Relaxed surfaces of C3Ta2Nb2Ge2 (P-3m1)

Miller indices refer to the conventional cell with roughly a = 3.2 Å, c = 13.6 Å. A slab's termination, or an adsorbate's site, needn't be the most stable one. Unless it was free, the lattice is the bulk crystal's, which may come from another functional.

A (0001) slab (3 C, 2 Ge, 2 Nb and 2 Ta atoms), relaxed in RPBE:
9
Lattice="3.178 0 0 -1.589 2.7522 0 0 0 26.8919" pbc="T T F"
Ge 0 1.835 7.23
Nb 0 0 9.632
C 0 1.835 10.836
Ta 1.589 0.917 12.107
C 0 0 13.446
Ta 0 1.835 14.785
C 1.589 0.917 16.056
Nb 0 0 17.26
Ge 1.589 0.917 19.662

A (0001) slab with H added as an adsorbate (12 C, 8 Ge, 1 H, 8 Nb and 8 Ta atoms), relaxed in RPBE with the first 20 atoms held:
37
Lattice="6.3559 0 0 -3.178 5.5044 0 0 0 26.8919" pbc="T T F"
Ge 0 1.835 5.98
Ge 3.178 1.835 5.98
Ge -1.589 4.587 5.98
Ge 1.589 4.587 5.98
Nb 0 0 8.382
Nb 3.178 0 8.382
Nb -1.589 2.752 8.382
Nb 1.589 2.752 8.382
C 0 1.835 9.586
C 3.178 1.835 9.586
C -1.589 4.587 9.586
C 1.589 4.587 9.586
Ta 1.589 0.917 10.857
Ta 4.767 0.917 10.857
Ta 0 3.67 10.857
Ta 3.178 3.67 10.857
C 0 0 12.196
C 3.178 0 12.196
C -1.589 2.752 12.196
C 1.589 2.752 12.196
Ta 0.001 1.835 13.54
Ta 3.177 1.837 13.532
Ta -1.59 4.586 13.532
Ta 1.59 4.586 13.532
C 1.586 0.92 14.799
C 4.769 0.918 14.798
C 0.001 3.666 14.799
C 3.177 3.669 14.802
Nb 0 0.005 16.022
Nb 3.177 0 15.978
Nb -1.585 2.749 16.022
Nb 1.585 2.75 16.03
Ge 3.237 3.704 18.136
Ge 1.66 0.869 18.397
Ge 4.682 0.868 18.39
Ge -0.007 3.755 18.397
H 3.178 3.67 19.677

A (0001) slab with H added as an adsorbate (12 C, 8 Ge, 1 H, 8 Nb and 8 Ta atoms), relaxed in RPBE with the first 20 atoms held:
37
Lattice="6.3559 0 0 -3.178 5.5044 0 0 0 26.8919" pbc="T T F"
Ge 0 1.835 5.98
Ge 3.178 1.835 5.98
Ge -1.589 4.587 5.98
Ge 1.589 4.587 5.98
Nb 0 0 8.382
Nb 3.178 0 8.382
Nb -1.589 2.752 8.382
Nb 1.589 2.752 8.382
C 0 1.835 9.586
C 3.178 1.835 9.586
C -1.589 4.587 9.586
C 1.589 4.587 9.586
Ta 1.589 0.917 10.857
Ta 4.767 0.917 10.857
Ta 0 3.67 10.857
Ta 3.178 3.67 10.857
C 0 0 12.196
C 3.178 0 12.196
C -1.589 2.752 12.196
C 1.589 2.752 12.196
Ta 0 1.83 13.537
Ta 3.178 1.835 13.525
Ta -1.593 4.589 13.537
Ta 1.593 4.589 13.537
C 1.582 0.913 14.8
C 4.774 0.913 14.8
C 0 3.67 14.805
C 3.178 3.678 14.8
Nb 0 0 16.042
Nb 3.178 0.007 16.002
Nb 1.595 2.749 16.002
Nb 4.761 2.749 16.002
H 0 0 17.974
Ge 1.747 1.009 18.436
Ge 4.608 1.009 18.436
Ge 3.178 3.487 18.436
Ge 0 3.67 18.401

A (0001) slab (12 C, 8 Ge, 8 Nb and 8 Ta atoms), relaxed in RPBE with the first 20 atoms held:
36
Lattice="6.3559 0 0 -3.178 5.5044 0 0 0 26.8919" pbc="T T F"
Ge 0 1.835 5.98
Ge 3.178 1.835 5.98
Ge -1.589 4.587 5.98
Ge 1.589 4.587 5.98
Nb 0 0 8.382
Nb 3.178 0 8.382
Nb -1.589 2.752 8.382
Nb 1.589 2.752 8.382
C 0 1.835 9.586
C 3.178 1.835 9.586
C -1.589 4.587 9.586
C 1.589 4.587 9.586
Ta 1.589 0.917 10.857
Ta 4.767 0.917 10.857
Ta 0 3.67 10.857
Ta 3.178 3.67 10.857
C 0 0 12.196
C 3.178 0 12.196
C -1.589 2.752 12.196
C 1.589 2.752 12.196
Ta 0.006 1.838 13.535
Ta 3.168 1.83 13.535
Ta -1.583 4.59 13.534
Ta 1.58 4.581 13.535
C 1.605 0.927 14.82
C 4.75 0.908 14.791
C 0.017 3.678 14.82
C 3.163 3.661 14.794
Nb 0.006 0.004 15.975
Nb -1.583 2.755 15.975
Nb 1.587 2.751 16.04
Nb -0.003 5.503 16.035
Ge 4.745 0.904 18.217
Ge 3.198 3.681 18.239
Ge 1.145 0.696 18.594
Ge -0.414 3.395 18.594
